Relaxed surfaces of YMg8Cu4 (I4/mmm)

Miller indices refer to the conventional cell with roughly a = 9.5 Å, c = 5.4 Å. A slab's termination, or an adsorbate's site, needn't be the most stable one. Unless it was free, the lattice is the bulk crystal's, which may come from another functional.

A (211) slab (16 Cu, 32 Mg and 4 Y atoms), relaxed in r2SCAN with the first 19 atoms held:
52
Lattice="7.2044 0 0 -2.9805 10.014 0 0 0 27.8584" pbc="T T F"
Cu -0.497 3.158 11.685
Cu 1.615 8.165 11.685
Mg 2.12 2.156 12.212
Mg 1.126 5.423 12.291
Mg 3.877 6.802 12.401
Mg -0.647 7.6 13.117
Y 0 0 13.344
Cu 3.602 0 13.344
Cu -1.49 5.007 13.344
Mg 4.871 2.414 13.571
Mg 0.347 3.212 14.287
Mg 3.098 4.591 14.398
Mg 2.104 7.858 14.477
Cu 2.609 1.849 15.003
Cu 4.721 6.856 15.003
Mg 0.133 5.853 15.53
Mg -0.861 9.12 15.609
Mg 4.871 0.485 15.72
Mg 0.347 1.283 16.436
Mg 1.317 5.707 7.635
Mg 4.065 7.185 7.742
Mg 6.716 0.463 7.944
Cu -1.366 9.003 8.597
Mg 2.901 1.589 8.688
Cu 3.664 4.724 8.706
Mg 5.831 3.244 8.831
Mg 1.247 8.621 8.767
Mg 1.36 3.822 9.815
Y -0.923 6.359 10.001
Cu 2.436 6.38 10.051
Cu 0.451 1.315 10.266
Mg 3.874 8.697 10.302
Mg 5.042 0.971 10.975
Mg -0.594 9.541 10.98
Mg 4.158 4.141 11.202
Cu 3.739 8.673 16.623
Cu 1.63 3.705 16.668
Y 5.253 3.719 16.745
Mg 2.895 6.078 16.858
Mg 1.113 8.322 17.565
Mg 3.011 1.537 17.709
Mg -1.645 6.924 17.651
Cu 5.802 0.362 18.326
Cu 0.759 5.556 18.355
Mg -1.912 9.54 18.941
Mg 0.333 2.699 18.989
Mg 2.946 4.17 19.19
Cu 4.965 2.432 19.257
Cu -0.103 7.526 19.719
Y 2.948 7.39 19.811
Mg -1.409 5.061 19.882
Mg 3.91 0 20.154

A (101) slab (12 Cu, 24 Mg and 3 Y atoms), relaxed in r2SCAN with the first 13 atoms held:
39
Lattice="7.2044 0 0 0.9935 7.1356 0 0 0 27.9485" pbc="T T F"
Mg 3.098 0.706 12.307
Cu 5.714 1.838 12.307
Mg 1.126 2.971 12.307
Cu 2.609 5.406 12.307
Y 6.211 5.406 12.307
Mg 3.877 3.375 13.631
Mg 0.133 0.115 13.897
Cu 4.721 0.974 14.636
Mg 6.558 3.001 14.636
Cu 1.615 4.541 14.636
Mg 3.877 6.081 14.636
Mg 2.104 1.832 15.375
Mg 6.558 5.708 15.641
Mg 4.938 2.301 7.622
Mg 2.96 4.573 7.622
Y 0.222 0.193 7.733
Cu 7.654 3.246 7.892
Cu 4.27 7.134 7.892
Mg 5.847 5.09 8.552
Mg 2.217 1.93 9.331
Mg 4.904 0.58 9.963
Cu 6.671 2.676 10.049
Mg 1.251 4.777 9.963
Cu 3.57 6.238 10.049
Mg 4.15 3.612 10.687
Mg 0.382 0.332 11.02
Mg 6.299 1.195 16.941
Mg 2.053 6.074 16.941
Cu 3.726 0.133 16.959
Cu 0.645 3.672 16.959
Y 4.233 3.685 17.089
Mg 1.898 1.652 18.268
Mg 6.473 5.634 18.523
Cu 6.664 2.843 18.986
Cu 3.735 6.208 18.986
Mg 4.53 1.165 19.507
Mg 1.778 4.326 19.507
Mg 0.284 0.247 20.072
Mg 4.768 4.15 20.314

A (321) slab (20 Cu, 40 Mg and 5 Y atoms), relaxed in r2SCAN with the first 19 atoms held:
65
Lattice="7.2044 0 0 2.237 14.1071 0 0 0 27.0788" pbc="T T F"
Mg 6.558 7.333 11.531
Mg 2.12 1.829 11.931
Cu 5.714 4.867 12.362
Cu 6.833 11.92 12.362
Mg 2.104 7.904 12.792
Mg 4.871 2.4 13.192
Mg 1.89 10.764 13.378
Y 0 0 13.539
Cu 3.602 0 13.539
Mg 3.098 4.71 13.483
Cu 4.721 7.054 13.539
Mg 6.344 9.397 13.596
Mg 7.551 3.344 13.701
Mg 4.571 11.708 13.887
Mg 7.337 6.203 14.287
Cu 2.609 2.187 14.717
Cu 3.727 9.241 14.717
Mg 7.322 12.278 15.147
Mg 2.884 6.774 15.548
Cu 3.893 4.302 8.145
Mg 3.677 7.342 8.213
Mg 9.013 13.352 8.212
Mg 5.585 2.11 8.52
Mg 2.769 0.223 8.717
Mg 6.486 8.654 8.82
Mg 1.991 10.021 8.783
Y 6.38 5.38 8.867
Mg 1.402 2.911 9.014
Cu 2.07 5.464 9.049
Cu 3.865 11.866 9.144
Mg 6.5 11.669 9.483
Cu 1.562 7.653 10.027
Cu 0.407 0.635 10.285
Mg 4.117 3.571 10.57
Mg 9.102 12.109 10.89
Mg 4.999 0.359 11.034
Mg 3.847 6.406 10.978
Y 4.301 9.706 11.086
Cu 6.668 2.731 11.16
Cu 7.68 9.759 11.155
Mg 1.083 4.962 11.35
Mg 4.585 13.053 11.369
Mg 4.837 1.038 15.68
Mg 8.335 9.149 15.726
Cu 1.703 4.363 15.9
Cu 2.77 11.417 15.931
Y 5.179 4.377 16.021
Mg 4.422 13.745 16.011
Mg 5.562 7.702 16.072
Mg 0.39 1.985 16.167
Mg 5.366 10.532 16.655
Cu 8.955 13.585 16.898
Cu 7.906 6.526 17.057
Mg 2.999 2.479 17.606
Cu 5.699 1.923 17.936
Cu 7.137 8.717 17.96
Mg 8.078 11.199 18.018
Y 3.037 8.752 18.137
Mg 2.867 5.511 18.244
Mg 7.516 4.005 18.313
Mg 6.518 13.794 18.346
Mg 3.693 12.099 18.483
Mg 5.782 6.525 18.743
Cu 4.918 4.004 18.758
Mg 0.685 0.818 18.907

A (111) slab (20 Cu, 40 Mg and 5 Y atoms), relaxed in r2SCAN with the first 22 atoms held:
65
Lattice="10.8684 0 0 -2.6343 10.5444 0 0 0 25.0828" pbc="T T F"
Y 2.8 6.301 11.165
Mg 5.424 1.355 11.828
Mg 8.234 4.954 11.828
Mg 0.46 1.472 12.067
Mg 6.917 9.741 12.067
Cu 0.083 4.179 12.21
Cu 5.517 4.179 12.21
Cu -1.234 9.451 12.21
Cu 4.2 9.451 12.21
Mg -0.294 6.885 12.353
Mg 1.483 9.161 12.353
Mg 2.8 3.404 12.591
Mg 5.61 7.003 12.591
Y 8.234 2.057 13.254
Mg 2.8 0.71 13.918
Mg 8.224 7.656 13.918
Mg 1.483 5.498 14.156
Mg 3.26 7.773 14.156
Cu -1.234 5.207 14.299
Cu 4.2 5.207 14.299
Cu -2.551 10.48 14.299
Cu 2.883 10.48 14.299
Mg -0.064 2.947 7.61
Mg 5.36 9.893 7.61
Mg -1.343 7.532 7.83
Mg 0.602 10.022 7.83
Mg 2.263 4.794 8.104
Mg 4.132 7.187 8.104
Cu 8.437 1.899 8.23
Mg 5.696 1.596 8.278
Mg 8.067 4.631 8.278
Cu 2.349 1.984 8.363
Cu 6.879 7.784 8.363
Cu 1.469 7.34 8.618
Y -2.581 10.503 9.036
Mg -0.151 5.541 9.754
Mg 2.822 9.348 9.754
Mg 4.13 3.412 9.947
Mg 5.925 5.71 9.947
Cu -0.006 8.492 10.133
Cu 1.397 3.26 10.215
Cu 5.41 8.399 10.215
Mg 7.797 0.551 10.304
Mg 9.589 2.846 10.304
Cu 6.883 3.113 10.298
Mg 2.822 0.673 10.569
Mg 8.265 7.643 10.569
Mg 5.128 2.637 14.448
Mg 6.919 4.93 14.448
Mg 0.174 2.854 14.646
Mg 5.507 9.684 14.646
Y 0.092 8.415 15.333
Cu 9.506 1.064 15.832
Mg 2.739 3.423 15.984
Mg 5.577 7.057 15.984
Cu 4.15 0.854 16.204
Cu 8.411 6.311 16.204
Cu 2.978 6.162 16.289
Mg 6.854 1.247 16.415
Mg 8.685 3.592 16.415
Mg 1.432 0.798 16.602
Mg 7.807 8.962 16.602
Mg 0.246 5.46 16.784
Mg 2.997 8.982 16.784
Y 5.461 4.223 17.226

A (112) slab (20 Cu, 40 Mg and 5 Y atoms), relaxed in r2SCAN:
65
Lattice="7.2044 0 0 0 13.3785 0 0 0 27.7203" pbc="T T F"
Mg 5.588 8.035 7.601
Mg 5.58 4.537 8.086
Mg 6.757 1.54 8.301
Mg 6.509 11.612 8.308
Cu 0.498 9.178 8.666
Y 1.133 6.448 8.781
Cu 4.148 6.572 9.117
Mg 2.517 1.546 9.217
Mg 2.413 11.924 9.216
Cu 4.835 0.015 9.404
Mg 3.076 8.959 9.493
Mg 3.114 4.346 9.92
Cu 0.51 3.47 10.009
Cu 0.45 10.543 10.523
Mg 5.168 2.406 10.621
Mg 5.905 8.249 10.608
Mg 4.935 11.066 10.701
Mg 5.89 5.357 10.848
Y 0.067 0.01 11.144
Cu 3.516 0.103 11.427
Cu 3.652 6.773 11.515
Mg 1.352 8.255 11.789
Mg 1.339 5.343 11.922
Mg 2.094 2.369 12.131
Mg 2.221 11.232 12.273
Cu 6.702 3.464 12.642
Cu 6.666 10.03 12.689
Mg 4.085 4.469 13.033
Mg 4.086 9.044 13.009
Mg 4.86 1.525 13.373
Mg 4.879 12.048 13.395
Cu 2.609 0.124 13.86
Cu 2.609 6.816 13.86
Y 6.211 6.821 13.86
Mg 0.358 1.525 14.347
Mg 0.339 12.048 14.326
Mg 1.132 4.469 14.688
Mg 1.131 9.044 14.711
Cu 5.756 10.03 15.032
Cu 5.72 3.464 15.078
Mg 2.996 11.232 15.447
Mg 3.123 2.369 15.59
Mg 3.878 5.343 15.798
Mg 3.865 8.255 15.931
Cu 1.566 6.773 16.205
Cu 1.701 0.103 16.293
Y 5.15 0.01 16.576
Mg 6.532 5.357 16.872
Mg 0.282 11.066 17.02
Mg 0.049 2.406 17.099
Mg 6.517 8.249 17.112
Cu 4.768 10.543 17.197
Cu 4.708 3.47 17.711
Mg 2.103 4.346 17.8
Mg 2.142 8.959 18.227
Cu 0.383 0.015 18.316
Mg 2.7 1.546 18.504
Mg 2.805 11.924 18.505
Cu 1.069 6.572 18.604
Y 4.085 6.448 18.939
Cu 4.719 9.178 19.054
Mg 5.665 1.54 19.419
Mg 5.913 11.612 19.412
Mg 6.842 4.537 19.635
Mg 6.833 8.035 20.119

A (310) slab (16 Cu, 32 Mg and 4 Y atoms), relaxed in r2SCAN with the first 21 atoms held:
52
Lattice="5.3507 0 0 2.6754 14.9576 0 0 0 27.2323" pbc="T T F"
Mg 2.675 11.321 11.524
Mg 2.675 2.92 11.557
Mg 5.351 4.046 11.933
Mg 5.351 1.021 12.507
Y 2.675 5.983 12.578
Mg 5.351 10.945 12.65
Cu 4.013 13.462 12.578
Cu 6.688 13.462 12.578
Mg 5.351 7.92 13.224
Mg 2.675 0.646 13.633
Mg 2.675 9.046 13.599
Cu 1.338 2.992 14.074
Cu 4.013 2.992 14.074
Mg 5.351 5.337 14.515
Mg 2.675 11.895 14.549
Mg 5.351 13.021 14.924
Mg 5.351 9.996 15.499
Y 0 0 15.57
Mg 2.675 4.962 15.641
Cu 1.338 7.479 15.57
Cu 4.013 7.479 15.57
Mg 2.674 12.985 7.47
Cu 1.448 0.04 8.407
Cu 3.906 0.044 8.408
Mg 2.677 2.555 8.363
Mg 5.35 8.967 8.754
Mg 2.675 10.196 8.824
Mg 2.676 7.079 9.408
Mg 5.353 2.138 9.529
Y 5.351 12.173 9.498
Cu 1.451 4.568 9.832
Cu 3.901 4.567 9.831
Mg 2.676 13.939 10.298
Mg 5.352 6.65 10.589
Mg 2.676 0.137 10.738
Cu 3.973 8.97 11.095
Cu 6.727 8.973 11.096
Mg 2.675 1.92 16.101
Mg 5.351 3.11 16.558
Mg 2.675 9.557 16.628
Cu 4.004 11.855 17.071
Cu 6.699 11.857 17.07
Mg 5.351 5.907 17.506
Mg 5.35 14.197 17.519
Cu 1.22 1.284 18.121
Cu 4.132 1.283 18.117
Mg 2.677 7.019 18.128
Y 5.352 8.993 18.442
Mg 2.676 3.688 18.483
Mg 2.675 13.745 18.679
Mg 2.676 10.671 19.355
Mg 5.353 12.018 19.485

A (301) slab (16 Cu, 32 Mg and 4 Y atoms), relaxed in r2SCAN with the first 22 atoms held:
52
Lattice="9.46 0 0 4.73 9.3162 0 0 0 26.1667" pbc="T T F"
Mg 4.73 8.048 11.325
Cu 2.365 0.048 11.725
Cu 7.095 0.048 11.725
Mg 9.46 1.639 11.66
Y 4.73 4.706 11.725
Mg 7.958 4.706 11.725
Mg 10.962 4.706 11.725
Mg 9.46 7.774 11.79
Mg 4.73 1.365 12.126
Cu 2.365 2.353 13.083
Cu 7.095 2.353 13.083
Mg 6.772 7.011 13.083
Mg 12.149 7.011 13.083
Mg 9.46 3.341 14.041
Y 0 0 14.442
Mg 3.228 0 14.442
Mg 6.232 0 14.442
Cu 2.365 4.658 14.442
Cu 7.095 4.658 14.442
Mg 9.46 6.249 14.377
Mg 4.73 3.067 14.506
Mg 4.73 5.975 14.842
Cu 6.984 2.342 8.075
Mg 4.689 3.5 8.481
Mg 9.46 3.184 8.925
Mg 4.811 6.494 8.873
Mg 8.215 0.131 8.988
Y 5.06 0.136 9.118
Mg 6.498 9.168 9.071
Cu 7.025 4.742 9.225
Mg 9.465 6.125 9.225
Cu 2.639 4.979 9.452
Mg 2.682 2.371 10.268
Cu 11.743 7.268 10.263
Cu 7.123 6.97 10.391
Mg 6.814 2.401 10.497
Mg 2.032 2.314 15.711
Cu 11.794 6.795 15.814
Cu 7.122 6.993 15.788
Mg 7.436 2.299 15.893
Mg 9.522 8.05 16.664
Cu 12.116 9.066 16.767
Cu 7.032 9.276 17.013
Y 9.644 4.64 17.146
Mg 6.352 4.712 17.125
Mg 3.373 4.579 17.213
Mg 4.73 1.561 17.339
Mg 4.831 7.503 17.33
Mg 9.409 1.132 17.769
Cu 2.227 2.313 18.141
Mg 11.459 7.124 18.533
Mg 7.677 7.125 18.554

A (001) slab (16 Cu, 32 Mg and 4 Y atoms), relaxed in r2SCAN with the first 22 atoms held:
52
Lattice="9.46 0 0 0 9.46 0 0 0 26.0015" pbc="T T F"
Mg 2.042 0 11.663
Mg 7.418 0 11.663
Mg 4.73 1.502 11.663
Mg 0 2.042 11.663
Mg 1.502 4.73 11.663
Y 4.73 4.73 11.663
Mg 7.958 4.73 11.663
Mg 0 7.418 11.663
Mg 4.73 7.958 11.663
Cu 2.365 2.365 13.001
Cu 7.095 2.365 13.001
Cu 2.365 7.095 13.001
Cu 7.095 7.095 13.001
Y 0 0 14.338
Mg 3.228 0 14.338
Mg 6.232 0 14.338
Mg 4.73 2.688 14.338
Mg 0 3.228 14.338
Mg 2.688 4.73 14.338
Mg 6.772 4.73 14.338
Mg 0 6.232 14.338
Mg 4.73 6.772 14.338
Cu 2.02 2.02 8.38
Cu 7.44 7.44 8.38
Mg 4.699 2.634 8.891
Mg 2.634 4.699 8.891
Mg 6.826 4.761 8.891
Mg 4.761 6.826 8.891
Y 0 0 8.96
Mg 6.212 0.137 8.991
Mg 9.323 3.248 8.991
Mg 0.137 6.212 8.991
Mg 3.248 9.323 8.991
Cu 7.055 2.405 10.311
Cu 2.405 7.055 10.311
Cu 2.534 2.534 10.587
Cu 6.926 6.926 10.587
Cu 7.264 2.196 15.414
Cu 2.196 7.264 15.414
Cu 2.325 2.325 15.69
Cu 7.135 7.135 15.69
Mg 4.593 1.482 17.01
Mg 1.482 4.593 17.01
Y 4.73 4.73 17.042
Mg 7.978 4.867 17.01
Mg 4.867 7.978 17.01
Mg 7.364 0.031 17.11
Mg 9.429 2.096 17.11
Mg 0.031 7.364 17.11
Mg 2.096 9.429 17.11
Cu 6.75 2.71 17.622
Cu 2.71 6.75 17.622

A (411) slab (20 Cu, 40 Mg and 5 Y atoms), relaxed in r2SCAN with the first 22 atoms held:
65
Lattice="10.4482 0 0 0.1724 10.8671 0 0 0 25.2443" pbc="T T F"
Cu 9.507 4.05 10.813
Cu 9.593 9.483 10.813
Mg 9.696 6.764 11.101
Mg 7.104 8.123 11.098
Mg 3.689 8.187 11.148
Mg 3.358 2.287 11.268
Y 2.228 5.4 11.867
Cu 7.452 5.4 11.867
Cu 7.538 10.833 11.867
Mg 1.097 8.512 12.467
Mg 0.766 2.612 12.587
Mg 7.799 2.677 12.637
Mg 5.207 4.035 12.633
Cu 5.31 1.316 12.922
Cu 5.396 6.749 12.922
Mg 5.586 9.464 13.21
Mg 2.993 10.822 13.206
Mg 9.855 0.02 13.256
Mg 9.696 4.987 13.377
Cu 3.255 2.666 13.976
Cu 3.341 8.099 13.976
Y 8.565 8.099 13.976
Y 0.411 0.553 7.782
Cu 5.283 5.308 8.085
Cu 5.146 10.862 8.106
Mg 9.183 3.193 8.241
Mg 5.691 8.083 8.306
Mg 2.954 9.239 8.256
Mg 9.691 8.321 8.41
Mg 3.182 3.789 8.635
Mg 7.719 10.558 8.778
Cu 3.013 1.121 8.894
Mg 0.682 5.422 8.917
Mg 7.814 5.686 9.031
Cu 3.22 6.565 8.982
Y 6.224 2.72 9.613
Cu 1.026 2.64 9.739
Cu 1.335 7.892 9.899
Mg 9.259 1.317 10.517
Mg 5.214 5.786 10.47
Mg 1.603 10.719 10.595
Mg 5.149 10.751 10.589
Mg 7.245 0.339 14.519
Mg 7.046 5.309 14.609
Mg 1.12 6.759 14.683
Cu 1.317 4.055 14.808
Mg 3.735 5.368 14.813
Cu 1.318 9.474 15.025
Mg 1.351 1.343 15.285
Mg 9.318 2.745 15.441
Mg 5.764 2.755 15.39
Mg 5.568 7.776 15.525
Cu 9.534 5.521 15.893
Cu 9.683 10.703 15.941
Y 4.442 10.827 16.028
Cu 7.687 6.804 16.714
Cu 7.567 1.327 16.812
Mg 2.885 7.931 16.808
Mg 3.175 2.989 16.851
Mg 10.143 8.022 16.935
Mg 7.536 9.508 17.009
Mg 1.253 5.214 17.254
Mg 7.851 4.181 17.501
Mg 5.184 5.561 17.473
Mg 1.384 10.552 17.577

A (210) slab (20 Cu, 40 Mg and 5 Y atoms), relaxed in r2SCAN with the first 20 atoms held:
65
Lattice="5.3507 0 0 0 21.1533 0 0 0 25.5873" pbc="T T F"
Mg 2.675 6.635 10.968
Mg 2.675 3.559 11.108
Mg 2.675 17.695 11.209
Mg 0 13.894 11.591
Y 0 8.461 11.881
Mg 0 3.028 12.17
Mg 2.675 20.381 12.552
Mg 2.675 13.364 12.653
Mg 2.675 10.287 12.794
Cu 1.338 5.288 12.938
Cu 4.013 5.288 12.938
Cu 1.338 15.865 12.938
Cu 4.013 15.865 12.938
Mg 0 0.289 13.083
Mg 0 18.366 13.224
Mg 0 11.349 13.324
Mg 2.675 7.548 13.707
Y 2.675 2.115 13.996
Mg 2.675 17.836 14.285
Mg 0 14.035 14.668
Y 0 20.583 7.73
Mg 0 16.181 7.768
Mg 2.675 1.808 8.309
Mg 2.675 5.173 8.422
Mg 2.675 11.951 8.452
Mg 0 13.196 8.722
Mg 0 10.083 8.944
Cu 1.363 18.139 8.882
Cu 3.988 18.139 8.882
Mg 0 2.616 9.109
Cu 1.209 7.534 9.11
Cu 4.142 7.534 9.11
Mg 2.675 20.329 9.475
Y 2.675 14.95 9.718
Mg 2.675 9.468 10.032
Mg 0 5.451 10.382
Mg 0 16.645 10.683
Mg 0 19.771 10.655
Cu 1.321 11.693 10.825
Cu 4.029 11.693 10.825
Cu 1.39 1.074 10.915
Cu 3.96 1.074 10.915
Mg 0 3.96 14.803
Mg 0 6.965 14.796
Cu 1.255 9.507 14.967
Cu 4.095 9.507 14.967
Cu 1.357 20.052 15.049
Cu 3.994 20.052 15.049
Mg 2.675 15.111 15.155
Mg 2.675 5.108 15.457
Mg 2.675 11.916 15.488
Mg 0 1.123 15.832
Y 0 16.785 16.181
Mg 0 11.484 16.606
Cu 1.459 3.059 16.713
Cu 3.891 3.059 16.713
Mg 2.675 7.894 16.662
Mg 2.675 0.53 16.914
Cu 1.243 13.878 16.945
Cu 4.108 13.878 16.945
Mg 2.675 18.607 17.117
Mg 0 8.589 17.329
Mg 0 5.351 17.443
Mg 0 19.801 17.414
Mg 2.675 15.754 18.11

A (321) slab (40 Cu, 80 Mg and 10 Y atoms), relaxed in r2SCAN:
130
Lattice="14.2833 0 0 -2.2566 14.2311 0 0 0 27.0788" pbc="T T F"
Mg 5.02 12.375 8.016
Mg 3.078 3.14 8.127
Mg 12.115 0.213 8.212
Cu -1.771 13.988 8.232
Mg 2.516 10.312 8.294
Mg 10.895 7.341 8.378
Mg 5.73 4.239 8.62
Cu 7.174 14.052 8.587
Mg 0.121 2.357 8.663
Mg 2.551 14.189 8.682
Mg 12.253 4.46 8.772
Mg 3.751 7.023 8.828
Mg -1.102 9.343 8.802
Y 8.219 11.4 8.787
Mg 11.398 11.727 8.818
Mg 7.398 1.587 8.94
Cu 10.231 2.056 8.934
Y 8.997 4.557 8.932
Cu 1.185 7.962 9.149
Cu 8.446 8.341 9.133
Mg 5.779 9.322 9.093
Cu 2.364 0.854 9.153
Mg 1.104 5.257 9.349
Mg 0.084 12.335 9.414
Cu 10.575 9.46 9.962
Cu 12.224 2.157 10.227
Cu 4.641 2.257 10.184
Mg 6.878 6.432 10.329
Cu 3.483 9.333 10.488
Mg 5.984 13.063 10.655
Mg 2.005 2.739 10.91
Mg 0.895 9.853 10.852
Mg 8.675 14.082 10.911
Mg 9.739 6.963 11.011
Y 13.151 6.996 11.033
Mg 2.974 12.005 11.008
Y -2.224 14.197 10.957
Cu 6.653 3.564 11.077
Cu -0.475 3.84 11.15
Mg 4.054 4.855 11.064
Cu -1.669 10.832 11.133
Mg 9.116 2.308 11.279
Mg 3.384 0.16 11.397
Mg 2.214 7.205 11.38
Mg 7.891 9.531 11.362
Mg 11.157 4.378 11.465
Cu 5.343 10.611 11.454
Mg 10.022 11.575 11.542
Mg 6.239 0.809 11.849
Mg 5.055 7.905 12.064
Cu 8.588 4.863 12.222
Cu 0.324 12.036 12.323
Cu 1.525 4.854 12.419
Cu 7.521 12.006 12.587
Mg 10.999 8.945 12.694
Mg 12.164 1.726 12.855
Mg 6.057 5.297 13.162
Mg -0.514 9.582 13.25
Mg 4.885 12.464 13.269
Mg 0.623 2.484 13.395
Mg 9.177 0.326 13.501
Y 4.009 2.648 13.539
Cu 3.458 6.167 13.55
Cu 10.588 6.206 13.485
Mg 8.014 7.394 13.515
Y 2.881 9.763 13.539
Cu 2.304 13.359 13.529
Mg 13.124 4.969 13.578
Mg 12.03 12.132 13.564
Cu 9.456 13.32 13.594
Mg 7.395 2.811 13.684
Mg 0.876 7.062 13.81
Mg 6.275 9.944 13.829
Mg -0.296 14.229 13.917
Mg 10.137 3.569 14.224
Mg 9.045 10.581 14.385
Cu 12.524 7.52 14.492
Cu 6.493 0.441 14.66
Cu 5.437 7.49 14.755
Cu 13.713 0.432 14.857
Mg 0.706 11.621 15.015
Mg 1.779 4.486 15.23
Mg 10.023 7.951 15.537
Mg 11.144 0.917 15.614
Cu 0.418 8.915 15.625
Mg 4.634 5.135 15.681
Mg 12.154 9.995 15.717
Mg 3.547 12.321 15.699
Mg 13.185 2.987 15.8
Cu 8.492 1.455 15.929
Cu 7.43 8.694 15.946
Mg 3.964 0.44 16.014
Cu 1.365 1.731 16.002
Y 6.893 12.53 16.046
Y 7.985 5.329 16.122
Mg 2.787 7.521 16.071
Mg 10.305 12.563 16.068
Mg 6.013 2.556 16.169
Mg 11.369 5.444 16.168
Mg 4.866 9.674 16.226
Mg -0.223 6.463 16.424
Cu 2.278 10.193 16.591
Mg -1.117 13.094 16.75
Cu 3.376 3.038 16.895
Cu 10.077 3.138 16.851
Cu 9.469 10.066 17.117
Mg 6.914 0.038 17.729
Mg 5.677 7.191 17.664
Cu 5.654 4.441 17.926
Cu 11.598 11.185 17.946
Cu 4.576 11.564 17.93
Mg -0.018 10.204 17.986
Y 13.304 0.738 18.147
Cu 12.07 3.239 18.145
Mg 0.619 3.708 18.139
Mg 10.048 0.835 18.307
Mg 8.646 7.799 18.261
Y 11.825 8.126 18.292
Mg 6.863 10.183 18.277
Mg 2.01 12.503 18.25
Mg 7.896 2.938 18.416
Mg 3.21 5.337 18.397
Mg 2.288 1.056 18.458
Cu 12.87 5.474 18.492
Mg 9.149 12.185 18.701
Cu 7.533 5.538 18.847
Mg 3.246 9.214 18.784
Mg 10.186 5.082 18.867
Mg 4.94 2.155 18.952
Mg 0.741 7.151 19.063

A (111) slab (40 Cu, 80 Mg and 10 Y atoms), relaxed in r2SCAN:
130
Lattice="10.8684 0 0 5.2685 21.0887 0 0 0 25.7461" pbc="T T F"
Y 10.607 0.098 7.859
Mg 13.521 16.617 8.109
Mg 8.008 9.214 8.272
Mg 10.946 19.762 8.327
Mg 10.653 5.394 8.365
Mg 6.752 3.355 8.498
Mg 4.758 5.826 8.505
Mg 9.571 13.796 8.512
Mg 7.554 16.208 8.461
Mg 3.131 0.48 8.641
Mg 1.342 2.847 8.699
Mg 5.698 11.121 8.709
Mg 3.929 13.734 8.679
Cu 9.506 2.961 8.843
Cu 13.653 19.204 8.833
Mg 2.186 7.862 8.893
Cu 10.266 7.993 8.872
Mg 10.784 10.646 8.874
Cu 8.287 18.799 8.923
Cu 5.597 8.319 8.997
Cu 12.142 14.478 9.045
Mg 5.325 18.239 8.988
Cu 6.615 13.635 9.244
Mg 8.001 0.719 9.252
Cu 3.978 3.12 9.316
Y 7.889 6.312 9.804
Y 10.589 16.836 9.768
Mg 5.433 1.217 10.43
Mg 2.523 5.091 10.378
Mg 8.216 11.806 10.353
Mg 12.919 12.065 10.439
Mg 5.301 15.657 10.447
Mg 3.816 9.712 10.53
Mg 6.665 20.261 10.589
Mg 10.461 1.441 10.723
Cu 5.504 4.333 10.749
Cu 8.099 14.771 10.781
Cu 9.391 19.954 10.809
Cu 10.842 4.11 10.856
Cu 6.603 9.555 10.854
Cu 13.596 14.695 10.931
Mg 13.84 17.428 10.918
Cu 14.832 20.019 10.892
Mg 11.061 6.825 10.984
Mg 9.277 9.1 11.018
Cu 11.985 9.406 10.97
Mg 12.097 19.656 11.021
Mg 8.135 3.386 11.158
Mg 5.183 7.043 11.247
Mg 10.703 13.965 11.244
Mg 7.863 17.518 11.219
Y 5.216 12.622 11.621
Y 2.635 2.079 11.73
Mg 2.586 7.65 12.459
Mg 10.66 11.247 12.505
Mg 5.303 18.259 12.537
Mg 8.159 0.68 12.567
Mg 12.028 16.07 12.723
Mg 9.357 5.476 12.795
Mg 7.532 7.763 12.836
Cu 13.336 10.505 12.805
Mg 10.245 18.322 12.786
Mg 5.805 2.652 12.91
Cu 6.668 5.207 12.873
Cu 12.103 5.207 12.873
Cu 7.918 10.502 12.855
Cu 9.303 15.752 12.873
Cu 14.737 15.752 12.873
Cu 5.27 20.999 12.941
Cu 10.687 21.002 12.891
Mg 3.98 4.939 12.951
Mg 8.361 13.182 12.96
Mg 6.577 15.434 13.023
Mg 5.178 9.735 13.179
Mg 13.302 13.245 13.209
Mg 7.946 20.257 13.241
Mg 10.751 2.765 13.287
Y 10.702 8.336 14.016
Y 13.389 18.881 14.125
Mg 8.154 3.372 14.499
Mg 10.742 13.986 14.527
Mg 7.902 17.539 14.502
Mg 5.202 7.029 14.588
Mg 4.06 1.315 14.728
Mg 6.508 11.848 14.725
Cu 1.352 1.009 14.776
Mg 2.276 3.59 14.762
Mg 4.766 14.075 14.828
Cu 5.009 16.808 14.815
Cu 6.734 0.86 14.892
Cu 2.495 6.305 14.89
Cu 3.774 11.485 14.854
Cu 9.215 11.55 14.938
Cu 7.833 6.082 14.997
Mg 2.876 8.974 15.023
Cu 10.506 16.733 14.965
Mg 9.521 0.703 15.216
Mg 11.941 11.243 15.157
Mg 7.904 9.198 15.316
Mg 13.305 15.847 15.299
Mg 5.687 19.438 15.307
Mg 10.814 5.324 15.368
Mg 10.389 19.697 15.393
Y 5.448 4.103 15.942
Y 8.017 14.668 15.978
Cu 9.359 7.295 16.43
Mg 5.336 9.696 16.494
Cu 11.991 17.868 16.502
Cu 7.74 2.096 16.749
Cu 6.463 17.026 16.701
Cu 10.319 12.704 16.823
Mg 13.281 13.264 16.758
Cu 3.071 2.421 16.874
Mg 11.151 2.553 16.853
Cu 3.831 7.454 16.903
Cu 4.953 12.3 16.913
Mg 7.822 20.857 16.872
Mg 11.995 7.568 17.047
Mg 12.908 20.383 17.037
Mg 10.206 9.935 17.105
Mg 14.677 17.77 17.068
Mg 8.579 4.589 17.241
Mg 6.585 7.06 17.248
Mg 9.034 17.707 17.234
Mg 11.051 15.295 17.285
Mg 2.684 5.021 17.381
Mg 7.66 11.742 17.419
Mg 5.329 1.201 17.474
Mg 5.084 14.887 17.637
Y 2.73 10.317 17.887
